Relaxed structures from a DFT study of these cases:
- a 2-atom Ir cluster on α-cristobalite SiO2(101) with 4.9 Si-CH3 per nm²
- a single Ir adatom on α-cristobalite SiO2(101) with 4.9 Si-CH3 per nm²
- a 3-atom Ir cluster on α-cristobalite SiO2(101) with 4.9 Si-CH3 per nm²
- a 4-atom Ir cluster on α-cristobalite SiO2(101) with 4.9 Si-CH3 per nm²
- a 5-atom Ir cluster on α-cristobalite SiO2(101) with 4.9 Si-CH3 per nm²
- a 6-atom Ir cluster on α-cristobalite SiO2(101) with 4.9 Si-CH3 per nm²

They can include metastable forms and reference structures, such as a clean host or a free molecule. Learned potentials proposed many of the starting structures, and made any amorphous part.

A slab (C8H32Ir2O56Si32, net moment 4 μB), relaxed in r2SCAN+rVV10 with the first 40 atoms held:
130
Lattice="12.8567 0 0 -2.0524 12.6918 0 0 0 27.8" pbc="T T F"
H 7.08 2.814 2
H 3.353 5.987 2
H -0.375 9.16 2
H 8.755 12.333 2
H 1.73 0.184 2.474
H 10.859 3.357 2.474
H 7.132 6.53 2.474
H 3.405 9.703 2.474
O 5.86 1.102 3.332
O 2.133 4.275 3.332
O 11.262 7.448 3.332
O 7.535 10.621 3.332
Si 6.589 2.542 3.355
Si 2.862 5.715 3.355
Si -0.866 8.888 3.355
Si 8.264 12.061 3.355
Si 2.254 0.294 3.843
O 9.266 0.518 3.774
Si 11.383 3.467 3.843
O 5.539 3.691 3.774
Si 7.656 6.64 3.843
O 1.812 6.864 3.774
Si 3.929 9.813 3.843
O 10.942 10.037 3.774
O 0 2.816 3.898
O 9.129 5.989 3.898
O 5.402 9.162 3.898
O 1.675 12.335 3.898
Si 5.232 0.017 4.345
O 2.383 1.84 4.29
Si 1.505 3.19 4.345
O 11.512 5.013 4.29
Si 10.634 6.363 4.345
O 7.785 8.186 4.29
Si 6.907 9.536 4.345
O 4.058 11.359 4.29
O 7.806 2.577 4.414
O 4.078 5.75 4.414
O 0.351 8.923 4.414
O 9.48 12.096 4.414
Si 9.103 1.72 4.84
Si 5.374 4.892 4.846
Si 1.648 8.066 4.842
Si 10.778 11.239 4.844
O 10.409 2.671 4.865
O 6.68 5.843 4.869
O 2.953 9.018 4.865
O -0.774 12.194 4.865
O 5.291 0.637 5.835
O 1.533 3.812 5.834
O 10.693 7.013 5.827
O 6.941 10.149 5.842
O 8.882 1.127 6.319
O 5.175 4.298 6.346
O 1.44 7.465 6.323
O 10.573 10.652 6.33
Si 4.782 0.365 7.339
O 9.445 5.269 7.284
Si 10.166 6.713 7.321
Si 1.061 3.568 7.354
O 5.684 8.451 7.389
Si 6.428 9.885 7.35
O 1.963 11.643 7.385
O 0.371 2.119 7.48
O 11.048 0.625 7.74
O 3.744 1.542 7.736
Si 9.569 1.275 7.772
O 7.333 3.812 7.833
Si 5.867 4.463 7.792
O 0.017 4.711 7.793
O 3.556 6.943 7.821
Si 2.095 7.629 7.79
O 9.112 7.847 7.778
O -0.155 10.127 7.81
Si -1.627 10.79 7.799
O 5.398 11.045 7.79
O 9.726 2.826 8.208
O 2.261 9.181 8.207
O 2.353 3.682 8.334
Si 8.846 4.183 8.333
O 5.946 5.995 8.271
O -1.486 12.335 8.263
O 6.004 0.42 8.394
Si 12.501 0.979 8.378
O 11.376 6.747 8.397
Si 5.032 7.343 8.375
O 7.662 9.919 8.397
Si 1.33 10.506 8.354
O 8.635 0.502 8.831
Si 3.548 2.713 8.829
O 10.275 10.009 8.837
O 4.951 3.612 8.886
Si -0.166 5.916 8.87
O 1.127 6.896 8.851
Si 8.961 9.056 8.858
Si 5.257 12.257 8.873
C 8.892 4.854 10.047
C 12.278 1.496 10.136
C 4.94 7.908 10.126
C 1.247 11.044 10.115
H 11.429 2.179 10.207
H 9.733 5.539 10.178
H 4.11 8.607 10.245
H 0.442 11.769 10.248
H 7.977 5.407 10.27
H 2.305 1.403 10.43
C 3.185 2.048 10.503
H 5.85 8.414 10.451
H 2.173 11.505 10.461
H 0.288 2 10.564
C -0.338 5.282 10.588
C 8.766 8.453 10.584
C 5.072 11.646 10.594
Ir 6.125 3.035 10.74
H 11.75 4.514 10.676
H 7.967 7.718 10.684
H 4.273 10.912 10.698
H 12.052 0.624 10.755
H 8.968 4.057 10.79
H 4.767 7.059 10.79
H 1.033 10.187 10.757
H 4.004 1.439 10.899
H 0.612 4.848 10.909
H 9.693 7.987 10.925
H 6.003 11.178 10.92
H 2.974 2.838 11.226
H -0.584 6.09 11.281
H 8.547 9.288 11.254
H 4.862 12.488 11.263
Ir 7.101 2.438 12.635

A slab (C8H32Ir2O56Si32), relaxed in r2SCAN+rVV10 with the first 40 atoms held:
130
Lattice="12.8567 0 0 -2.0524 12.6918 0 0 0 27.8" pbc="T T F"
H 7.08 2.814 2
H 3.353 5.987 2
H -0.375 9.16 2
H 8.755 12.333 2
H 1.73 0.184 2.474
H 10.859 3.357 2.474
H 7.132 6.53 2.474
H 3.405 9.703 2.474
O 5.86 1.102 3.332
O 2.133 4.275 3.332
O 11.262 7.448 3.332
O 7.535 10.621 3.332
Si 6.589 2.542 3.355
Si 2.862 5.715 3.355
Si -0.866 8.888 3.355
Si 8.264 12.061 3.355
Si 2.254 0.294 3.843
O 9.266 0.518 3.774
Si 11.383 3.467 3.843
O 5.539 3.691 3.774
Si 7.656 6.64 3.843
O 1.812 6.864 3.774
Si 3.929 9.813 3.843
O 10.942 10.037 3.774
O 0 2.816 3.898
O 9.129 5.989 3.898
O 5.402 9.162 3.898
O 1.675 12.335 3.898
Si 5.232 0.017 4.345
O 2.383 1.84 4.29
Si 1.505 3.19 4.345
O 11.512 5.013 4.29
Si 10.634 6.363 4.345
O 7.785 8.186 4.29
Si 6.907 9.536 4.345
O 4.058 11.359 4.29
O 7.806 2.577 4.414
O 4.078 5.75 4.414
O 0.351 8.923 4.414
O 9.48 12.096 4.414
Si 9.105 1.721 4.842
Si 5.375 4.892 4.84
Si 1.65 8.068 4.841
O 10.409 2.675 4.865
O 6.679 5.848 4.866
O 2.954 9.021 4.867
Si 10.776 11.235 4.853
O -0.775 12.19 4.865
O 1.556 3.799 5.844
O 10.658 7.001 5.84
O 6.869 10.235 5.784
O 5.311 0.608 5.859
O 8.906 1.136 6.329
O 5.173 4.275 6.316
O 1.462 7.466 6.324
O 10.581 10.632 6.34
Si 6.493 9.902 7.305
Si 4.81 0.302 7.366
O 0.356 2.039 7.37
Si 1.071 3.484 7.35
O 9.479 5.252 7.354
Si 10.197 6.699 7.362
O 5.86 8.42 7.391
O 1.999 11.572 7.354
O 11.04 0.598 7.804
Si 9.575 1.271 7.791
O 3.776 1.456 7.818
O 7.335 3.744 7.77
Si 5.862 4.403 7.769
O 0.018 4.612 7.821
O 3.648 6.983 7.755
Si 2.152 7.596 7.777
O -0.134 10.091 7.803
Si -1.613 10.74 7.814
O 9.149 7.802 7.904
O 5.409 10.958 7.857
O 7.861 10.066 8.122
O 6.02 5.949 8.208
O 9.724 2.811 8.269
Si 8.807 4.151 8.333
Si 5.139 7.303 8.312
O 2.269 9.132 8.262
Si 1.349 10.469 8.347
O -1.487 12.285 8.281
Si 12.528 0.947 8.358
O 2.31 3.533 8.392
O 11.463 6.725 8.372
O 6.004 0.296 8.472
O 8.609 0.507 8.831
O 4.924 3.64 8.836
O 1.235 6.774 8.819
Si 3.612 2.683 8.867
Si -0.107 5.859 8.854
Si 8.937 9.108 8.872
O 10.345 9.932 8.89
Si 5.302 12.183 8.911
C 12.428 1.554 10.097
C 8.682 4.809 10.056
H 8.021 5.682 10.056
C 5.085 7.829 10.08
C 1.273 11.061 10.093
H 11.632 2.297 10.179
H 4.675 8.83 10.204
H 0.515 11.84 10.191
H 0.498 2.019 10.436
H 9.653 5.125 10.442
H 2.226 11.473 10.43
H 6.117 7.805 10.512
H 8.12 11.604 10.528
C 3.425 2.098 10.603
C -0.297 5.292 10.597
H 2.601 1.396 10.72
H 8.266 4.067 10.741
H 11.741 4.585 10.722
H 4.509 7.131 10.691
C 5.32 11.56 10.66
H 12.19 0.731 10.775
H 1 10.239 10.759
H 4.341 1.595 10.921
H 0.621 4.796 10.92
Ir 8.038 8.691 10.903
H 4.479 10.918 10.955
H 3.255 2.941 11.277
H -0.47 6.141 11.262
Ir 7.056 10.822 11.306
H 5.336 12.434 11.358
H 10.585 9.207 11.476
H 10.039 7.514 11.662
C 9.779 8.575 11.851
H 9.64 8.725 12.928

A slab (C8H32Ir2O56Si32, net moment 4 μB), relaxed in PBEsol with the first 40 atoms held:
130
Lattice="12.8567 0 0 -2.0524 12.6918 0 0 0 27.8" pbc="T T F"
H 7.08 2.814 2
H 3.353 5.987 2
H -0.375 9.16 2
H 8.755 12.333 2
H 1.73 0.184 2.474
H 10.859 3.357 2.474
H 7.132 6.53 2.474
H 3.405 9.703 2.474
O 5.86 1.102 3.332
O 2.133 4.275 3.332
O 11.262 7.448 3.332
O 7.535 10.621 3.332
Si 6.589 2.542 3.355
Si 2.862 5.715 3.355
Si -0.866 8.888 3.355
Si 8.264 12.061 3.355
Si 2.254 0.294 3.843
O 9.266 0.518 3.774
Si 11.383 3.467 3.843
O 5.539 3.691 3.774
Si 7.656 6.64 3.843
O 1.812 6.864 3.774
Si 3.929 9.813 3.843
O 10.942 10.037 3.774
O 0 2.816 3.898
O 9.129 5.989 3.898
O 5.402 9.162 3.898
O 1.675 12.335 3.898
Si 5.232 0.017 4.345
O 2.383 1.84 4.29
Si 1.505 3.19 4.345
O 11.512 5.013 4.29
Si 10.634 6.363 4.345
O 7.785 8.186 4.29
Si 6.907 9.536 4.345
O 4.058 11.359 4.29
O 7.806 2.577 4.414
O 4.078 5.75 4.414
O 0.351 8.923 4.414
O 9.48 12.096 4.414
Si 9.108 1.721 4.851
O 10.415 2.675 4.883
Si 5.378 4.892 4.855
O 6.687 5.847 4.882
Si 1.651 8.065 4.855
O 2.96 9.021 4.882
Si 10.781 11.238 4.854
O -0.767 12.193 4.881
O 5.274 0.619 5.86
O 1.542 3.792 5.856
O 10.667 6.973 5.854
O 6.955 10.142 5.856
O 8.896 1.128 6.342
O 5.163 4.301 6.347
O 1.437 7.474 6.346
O 10.566 10.646 6.344
Si 4.723 0.348 7.36
O 0.268 2.1 7.426
Si 1.017 3.532 7.369
O 9.386 5.277 7.403
Si 10.139 6.709 7.365
O 5.657 8.431 7.379
Si 6.421 9.855 7.357
O 1.91 11.615 7.388
Si 9.555 1.282 7.815
O 3.699 1.523 7.793
Si 5.817 4.442 7.825
O -0.022 4.703 7.786
Si 2.084 7.619 7.827
O 9.098 7.875 7.793
Si -1.649 10.789 7.827
O 5.367 11.024 7.773
O 11.011 0.58 7.861
O 7.281 3.749 7.856
O 3.546 6.922 7.866
O -0.189 10.083 7.869
O 9.709 2.828 8.28
O 5.974 5.991 8.29
O 2.25 9.172 8.281
O -1.472 12.337 8.283
Si 12.495 0.974 8.422
O 2.237 3.588 8.442
Si 8.764 4.157 8.406
O 11.356 6.753 8.442
Si 5.035 7.322 8.398
Si 1.297 10.493 8.399
O 5.93 0.369 8.46
O 7.608 9.903 8.464
Si 5.224 12.235 8.843
O 8.564 0.525 8.857
Si 3.544 2.72 8.894
O 4.857 3.682 8.885
Si -0.188 5.893 8.892
O 1.115 6.873 8.887
Si 8.94 9.057 8.912
O 10.233 10.044 8.879
C 4.96 7.917 10.145
C 12.398 1.519 10.181
C 8.677 4.715 10.163
H 4.221 8.73 10.223
C 1.23 11.073 10.154
H 11.64 2.31 10.285
H 7.846 5.427 10.284
H 0.372 11.749 10.286
H 9.6 5.213 10.492
H 5.93 8.289 10.508
H 2.138 11.62 10.451
H 0.497 1.907 10.564
C 3.362 2.093 10.619
C -0.369 5.257 10.613
C 8.787 8.441 10.64
C 5.135 11.6 10.596
H 2.559 1.348 10.71
H 11.664 4.535 10.707
H 5.934 10.778 10.674
H 12.075 0.671 10.824
H 8.491 3.855 10.826
H 4.635 7.101 10.809
H 7.983 7.701 10.761
H 1.098 10.217 10.834
H 4.303 1.621 10.942
H 0.56 4.753 10.922
H 9.734 7.97 10.948
H 4.2 11.114 10.909
H 3.147 2.923 11.31
H -0.554 6.087 11.314
H 8.591 9.294 11.319
H 5.294 12.483 11.294
Ir 7.078 11.727 11.959
Ir 9.107 11.941 12.835

A slab (C8H32Ir2O56Si32, net moment 4 μB), relaxed in rev-vdW-DF2 with the first 40 atoms held:
130
Lattice="12.8567 0 0 -2.0524 12.6918 0 0 0 27.8" pbc="T T F"
H 7.08 2.814 2
H 3.353 5.987 2
H -0.375 9.16 2
H 8.755 12.333 2
H 1.73 0.184 2.474
H 10.859 3.357 2.474
H 7.132 6.53 2.474
H 3.405 9.703 2.474
O 5.86 1.102 3.332
O 2.133 4.275 3.332
O 11.262 7.448 3.332
O 7.535 10.621 3.332
Si 6.589 2.542 3.355
Si 2.862 5.715 3.355
Si -0.866 8.888 3.355
Si 8.264 12.061 3.355
Si 2.254 0.294 3.843
O 9.266 0.518 3.774
Si 11.383 3.467 3.843
O 5.539 3.691 3.774
Si 7.656 6.64 3.843
O 1.812 6.864 3.774
Si 3.929 9.813 3.843
O 10.942 10.037 3.774
O 0 2.816 3.898
O 9.129 5.989 3.898
O 5.402 9.162 3.898
O 1.675 12.335 3.898
Si 5.232 0.017 4.345
O 2.383 1.84 4.29
Si 1.505 3.19 4.345
O 11.512 5.013 4.29
Si 10.634 6.363 4.345
O 7.785 8.186 4.29
Si 6.907 9.536 4.345
O 4.058 11.359 4.29
O 7.806 2.577 4.414
O 4.078 5.75 4.414
O 0.351 8.923 4.414
O 9.48 12.096 4.414
Si 9.105 1.717 4.856
O 10.416 2.674 4.892
Si 5.377 4.89 4.861
O 6.688 5.847 4.892
Si 1.649 8.062 4.859
O 2.961 9.02 4.892
Si 10.778 11.235 4.862
O -0.766 12.192 4.891
O 5.275 0.629 5.86
O 1.546 3.812 5.854
O 10.676 6.978 5.855
O 6.958 10.155 5.856
O 8.883 1.102 6.34
O 5.153 4.282 6.347
O 1.425 7.45 6.344
O 10.552 10.628 6.347
Si 4.711 0.356 7.358
O 0.254 2.096 7.381
Si 1 3.537 7.36
O 9.367 5.284 7.399
Si 10.129 6.717 7.361
O 5.655 8.431 7.371
Si 6.41 9.866 7.356
O 1.907 11.613 7.383
O 11.013 0.544 7.848
Si 9.559 1.261 7.808
O 3.674 1.528 7.784
O 7.279 3.713 7.847
Si 5.818 4.423 7.824
O -0.052 4.701 7.785
O 3.552 6.889 7.848
Si 2.089 7.596 7.819
O 9.086 7.895 7.766
Si -1.645 10.774 7.826
O 5.346 11.031 7.772
O -0.187 10.052 7.856
O 9.734 2.817 8.244
O 5.997 5.979 8.273
O 2.269 9.156 8.255
O -1.45 12.331 8.263
Si 12.503 0.964 8.391
Si 8.768 4.134 8.389
Si 5.042 7.305 8.384
Si 1.303 10.472 8.386
O 5.916 0.387 8.469
O 2.207 3.586 8.457
O 11.335 6.761 8.458
O 7.594 9.917 8.475
O 8.562 0.525 8.865
Si 3.524 2.72 8.898
O 4.842 3.684 8.891
Si -0.202 5.894 8.897
O 1.113 6.865 8.889
Si 8.93 9.062 8.907
O 10.229 10.051 8.893
Si 5.209 12.243 8.851
C 12.404 1.534 10.149
C 4.942 7.892 10.14
C 8.67 4.654 10.166
H 4.182 8.683 10.222
C 1.22 11.024 10.155
H 11.593 2.27 10.255
H 7.827 5.345 10.31
H 0.372 11.711 10.293
H 0.478 2.002 10.497
H 9.582 5.155 10.516
H 5.897 8.286 10.514
H 2.131 11.545 10.481
C 3.359 2.076 10.625
C -0.367 5.264 10.629
C 8.788 8.381 10.617
C 5.142 11.608 10.609
H 2.562 1.327 10.722
H 11.684 4.527 10.739
H 7.983 7.639 10.708
H 5.988 10.857 10.697
H 12.168 0.684 10.812
H 8.498 3.77 10.799
H 4.636 7.061 10.795
H 1.062 10.155 10.811
H 4.306 1.611 10.935
H 0.575 4.786 10.937
H 9.734 7.89 10.891
H 4.24 11.066 10.92
H 3.145 2.901 11.322
H -0.565 6.098 11.319
H 8.602 9.194 11.338
H 5.253 12.485 11.295
Ir 7.201 11.797 12.055
Ir 9.082 11.887 13.249

A slab (C8H32Ir2O56Si32, net moment 4 μB), relaxed in PBEsol with the first 40 atoms held:
130
Lattice="12.8567 0 0 -2.0524 12.6918 0 0 0 27.8" pbc="T T F"
H 7.08 2.814 2
H 3.353 5.987 2
H -0.375 9.16 2
H 8.755 12.333 2
H 1.73 0.184 2.474
H 10.859 3.357 2.474
H 7.132 6.53 2.474
H 3.405 9.703 2.474
O 5.86 1.102 3.332
O 2.133 4.275 3.332
O 11.262 7.448 3.332
O 7.535 10.621 3.332
Si 6.589 2.542 3.355
Si 2.862 5.715 3.355
Si -0.866 8.888 3.355
Si 8.264 12.061 3.355
Si 2.254 0.294 3.843
O 9.266 0.518 3.774
Si 11.383 3.467 3.843
O 5.539 3.691 3.774
Si 7.656 6.64 3.843
O 1.812 6.864 3.774
Si 3.929 9.813 3.843
O 10.942 10.037 3.774
O 0 2.816 3.898
O 9.129 5.989 3.898
O 5.402 9.162 3.898
O 1.675 12.335 3.898
Si 5.232 0.017 4.345
O 2.383 1.84 4.29
Si 1.505 3.19 4.345
O 11.512 5.013 4.29
Si 10.634 6.363 4.345
O 7.785 8.186 4.29
Si 6.907 9.536 4.345
O 4.058 11.359 4.29
O 7.806 2.577 4.414
O 4.078 5.75 4.414
O 0.351 8.923 4.414
O 9.48 12.096 4.414
Si 9.105 1.718 4.858
O 10.415 2.671 4.884
Si 5.378 4.893 4.853
O 6.686 5.849 4.881
Si 1.651 8.066 4.855
O 2.96 9.021 4.881
Si 10.781 11.237 4.853
O -0.767 12.193 4.882
O 10.677 6.993 5.845
O 5.266 0.63 5.852
O 1.55 3.801 5.853
O 6.967 10.132 5.854
O 5.164 4.296 6.34
O 1.436 7.483 6.349
O 10.559 10.645 6.341
O 8.9 1.136 6.367
Si 4.741 0.402 7.367
O 0.238 2.129 7.397
Si 1.008 3.553 7.362
O 9.36 5.319 7.366
Si 10.139 6.738 7.353
Si 6.442 9.922 7.369
O 5.615 8.54 7.476
O 1.951 11.66 7.46
O 5.462 11.172 7.714
Si 9.573 1.344 7.826
O 3.719 1.584 7.781
Si 5.811 4.485 7.816
O -0.023 4.734 7.767
Si 2.081 7.639 7.83
O 9.11 7.916 7.784
O -0.166 10.119 7.831
Si -1.631 10.809 7.811
O 11.005 0.613 7.918
O 7.269 3.779 7.874
O 3.545 6.945 7.867
O 5.993 6.049 8.217
O -1.462 12.365 8.24
O 9.709 2.893 8.258
O 2.254 9.192 8.28
O 5.977 0.476 8.429
Si 12.519 1.004 8.424
Si 8.751 4.221 8.402
O 11.347 6.766 8.44
Si 5.026 7.35 8.42
Si 1.304 10.514 8.419
O 2.209 3.592 8.458
O 7.647 9.967 8.454
O 8.569 0.612 8.945
Si 3.546 2.765 8.899
O 4.825 3.774 8.885
Si -0.192 5.909 8.888
O 1.106 6.897 8.888
Si 8.962 9.099 8.9
O 10.27 10.07 8.888
Si 5.197 12.267 8.877
C 8.682 4.82 10.14
C 12.521 1.544 10.182
H 7.867 5.554 10.24
C 4.947 7.805 10.208
C 1.172 11.037 10.185
H 0.383 11.799 10.287
H 11.749 2.311 10.358
H 4.122 8.514 10.384
H 0.639 1.952 10.485
H 9.621 5.298 10.457
H 4.192 10.736 10.489
C 4.975 11.511 10.539
C 3.416 2.119 10.62
C -0.372 5.266 10.606
H 5.877 8.265 10.571
C 8.784 8.484 10.628
H 2.107 11.46 10.58
H 2.662 1.326 10.724
H 11.647 4.561 10.71
H 7.956 7.77 10.743
H 12.273 0.698 10.845
H 8.491 3.97 10.824
H 4.748 6.902 10.808
H 0.891 10.175 10.809
H 4.392 1.706 10.924
H 0.549 4.743 10.905
H 9.711 7.978 10.94
H 5.909 11.034 10.874
Ir 9.014 1.291 10.987
H 3.166 2.931 11.321
H -0.531 6.097 11.311
H 8.615 9.331 11.311
H 4.69 12.261 11.297
Ir 9.468 1.926 13.057

A slab (C8H32Ir2O56Si32, net moment 4 μB), relaxed in rev-vdW-DF2 with the first 40 atoms held:
130
Lattice="12.8567 0 0 -2.0524 12.6918 0 0 0 27.8" pbc="T T F"
H 7.08 2.814 2
H 3.353 5.987 2
H -0.375 9.16 2
H 8.755 12.333 2
H 1.73 0.184 2.474
H 10.859 3.357 2.474
H 7.132 6.53 2.474
H 3.405 9.703 2.474
O 5.86 1.102 3.332
O 2.133 4.275 3.332
O 11.262 7.448 3.332
O 7.535 10.621 3.332
Si 6.589 2.542 3.355
Si 2.862 5.715 3.355
Si -0.866 8.888 3.355
Si 8.264 12.061 3.355
Si 2.254 0.294 3.843
O 9.266 0.518 3.774
Si 11.383 3.467 3.843
O 5.539 3.691 3.774
Si 7.656 6.64 3.843
O 1.812 6.864 3.774
Si 3.929 9.813 3.843
O 10.942 10.037 3.774
O 0 2.816 3.898
O 9.129 5.989 3.898
O 5.402 9.162 3.898
O 1.675 12.335 3.898
Si 5.232 0.017 4.345
O 2.383 1.84 4.29
Si 1.505 3.19 4.345
O 11.512 5.013 4.29
Si 10.634 6.363 4.345
O 7.785 8.186 4.29
Si 6.907 9.536 4.345
O 4.058 11.359 4.29
O 7.806 2.577 4.414
O 4.078 5.75 4.414
O 0.351 8.923 4.414
O 9.48 12.096 4.414
Si 9.104 1.715 4.865
O 10.417 2.67 4.894
Si 5.376 4.89 4.858
O 6.687 5.848 4.89
Si 1.649 8.062 4.861
O 2.961 9.02 4.891
Si 10.779 11.234 4.858
O -0.766 12.191 4.891
O 10.677 7.006 5.845
O 5.269 0.642 5.851
O 1.555 3.815 5.852
O 6.976 10.142 5.854
O 5.153 4.273 6.339
O 1.423 7.462 6.349
O 10.544 10.623 6.34
O 8.893 1.12 6.372
Si 4.729 0.408 7.363
O 0.238 2.127 7.377
Si 1.002 3.56 7.359
O 9.366 5.311 7.352
Si 10.13 6.745 7.352
Si 6.432 9.928 7.364
O 1.947 11.655 7.444
O 5.616 8.533 7.464
O 5.434 11.172 7.695
Si 9.575 1.319 7.831
O 3.694 1.584 7.776
Si 5.819 4.462 7.809
O -0.043 4.734 7.765
O 3.552 6.914 7.843
Si 2.088 7.618 7.825
O 9.088 7.916 7.787
O -0.161 10.084 7.809
Si -1.625 10.788 7.803
O 11.013 0.586 7.914
O 7.277 3.745 7.853
O 6.016 6.033 8.191
O -1.437 12.351 8.211
O 9.723 2.874 8.262
O 2.277 9.179 8.259
O 5.962 0.485 8.436
Si 12.535 0.987 8.403
Si 8.758 4.204 8.386
O 11.336 6.777 8.448
Si 5.036 7.327 8.4
Si 1.31 10.494 8.399
O 2.197 3.601 8.469
O 7.632 9.981 8.463
Si 3.538 2.766 8.903
O 4.83 3.766 8.89
Si -0.202 5.912 8.894
O 1.11 6.889 8.896
Si 8.949 9.105 8.907
O 10.268 10.069 8.893
Si 5.183 12.263 8.872
O 8.57 0.592 8.956
C 8.661 4.817 10.126
C 12.544 1.524 10.169
H 7.836 5.54 10.21
C 4.934 7.76 10.199
C 1.157 11.004 10.174
H 0.349 11.742 10.281
H 11.762 2.275 10.354
H 4.09 8.439 10.384
H 4.185 10.677 10.435
H 0.653 1.952 10.469
H 9.585 5.308 10.458
C 4.946 11.467 10.522
C 3.426 2.106 10.628
C -0.382 5.256 10.613
H 5.846 8.238 10.581
C 8.778 8.488 10.641
H 2.076 11.443 10.583
H 2.695 1.294 10.73
H 11.654 4.534 10.709
H 12.324 0.667 10.825
H 8.46 3.975 10.809
H 4.759 6.841 10.781
H 7.967 7.758 10.757
H 0.894 10.127 10.786
H 4.413 1.718 10.925
H 0.549 4.754 10.917
H 5.881 11.002 10.866
H 9.716 8.006 10.955
Ir 9.034 1.248 11.061
H 3.156 2.906 11.333
H -0.565 6.081 11.319
H 8.588 9.332 11.321
H 4.621 12.186 11.288
Ir 9.503 1.876 13.147

A slab (C8H32Ir3O56Si32, net moment 3 μB), relaxed in r2SCAN+rVV10 with the first 40 atoms held:
131
Lattice="12.8567 0 0 -2.0524 12.6918 0 0 0 27.8" pbc="T T F"
H 7.08 2.814 2
H 3.353 5.987 2
H -0.375 9.16 2
H 8.755 12.333 2
H 1.73 0.184 2.474
H 10.859 3.357 2.474
H 7.132 6.53 2.474
H 3.405 9.703 2.474
O 5.86 1.102 3.332
O 2.133 4.275 3.332
O 11.262 7.448 3.332
O 7.535 10.621 3.332
Si 6.589 2.542 3.355
Si 2.862 5.715 3.355
Si -0.866 8.888 3.355
Si 8.264 12.061 3.355
Si 2.254 0.294 3.843
O 9.266 0.518 3.774
Si 11.383 3.467 3.843
O 5.539 3.691 3.774
Si 7.656 6.64 3.843
O 1.812 6.864 3.774
Si 3.929 9.813 3.843
O 10.942 10.037 3.774
O 0 2.816 3.898
O 9.129 5.989 3.898
O 5.402 9.162 3.898
O 1.675 12.335 3.898
Si 5.232 0.017 4.345
O 2.383 1.84 4.29
Si 1.505 3.19 4.345
O 11.512 5.013 4.29
Si 10.634 6.363 4.345
O 7.785 8.186 4.29
Si 6.907 9.536 4.345
O 4.058 11.359 4.29
O 7.806 2.577 4.414
O 4.078 5.75 4.414
O 0.351 8.923 4.414
O 9.48 12.096 4.414
Si 9.102 1.72 4.841
Si 5.376 4.893 4.842
Si 1.648 8.066 4.839
Si 10.777 11.24 4.841
O 10.409 2.671 4.864
O 6.68 5.845 4.864
O 2.952 9.018 4.866
O -0.774 12.192 4.864
O 5.278 0.661 5.832
O 1.564 3.794 5.841
O 10.676 6.975 5.846
O 6.944 10.136 5.848
O 8.883 1.125 6.32
O 5.161 4.299 6.323
O 1.442 7.462 6.325
O 10.567 10.645 6.321
Si 4.734 0.399 7.327
Si 1.007 3.558 7.332
O 9.324 5.31 7.346
Si 10.105 6.72 7.334
O 1.907 11.672 7.304
O 0.216 2.157 7.4
O 5.622 8.49 7.41
Si 6.409 9.898 7.353
O 0.003 4.776 7.68
O 5.397 11.092 7.747
O 10.985 0.604 7.827
Si 9.526 1.296 7.79
O 3.706 1.564 7.77
O 7.254 3.763 7.846
Si 5.802 4.467 7.795
Si 2.098 7.664 7.782
O 9.113 7.915 7.755
O -0.184 10.143 7.831
Si -1.652 10.82 7.793
O 3.534 6.95 7.875
O 9.694 2.855 8.195
O 5.966 6.022 8.206
O 2.244 9.219 8.169
O -1.49 12.378 8.202
Si 8.746 4.17 8.346
Si 1.314 10.545 8.299
O 5.928 0.396 8.418
Si 12.469 0.997 8.362
O 2.203 3.595 8.421
O 11.301 6.702 8.435
Si 5.034 7.343 8.395
O 7.619 9.926 8.427
O 8.541 0.577 8.844
O 4.817 3.742 8.846
Si -0.213 5.9 8.824
O 1.07 6.941 8.838
O 10.231 10.086 8.84
Si 3.53 2.758 8.862
Si 8.947 9.093 8.87
Si 5.212 12.265 8.857
C 12.369 1.509 10.129
C 8.699 4.736 10.101
C 1.344 11.125 10.058
H 7.85 5.406 10.248
C 4.969 7.856 10.162
H 1.454 12.197 10.216
H 11.617 2.292 10.25
H 9.597 5.279 10.398
H 4.086 8.472 10.354
H 0.458 1.885 10.521
H 0.545 4.326 10.506
C -0.185 5.139 10.506
H 5.851 8.419 10.471
H 0.347 10.826 10.523
C 3.355 2.151 10.591
C 8.813 8.448 10.584
H 2.218 10.624 10.558
C 5.065 11.61 10.569
H 12.066 0.656 10.74
H 2.545 1.431 10.711
H 8.047 7.68 10.689
H 4.33 10.81 10.656
H 8.573 3.884 10.773
H 11.692 4.735 10.768
H 4.883 6.976 10.804
H 4.284 1.679 10.918
H 9.775 8.024 10.887
H 6.029 11.206 10.884
Ir 0.733 7.304 11.073
H 3.161 2.992 11.262
H 8.581 9.258 11.278
H 4.792 12.402 11.268
H 0.048 5.703 11.517
Ir 1.057 9.561 11.815
Ir 0.544 7.864 13.375
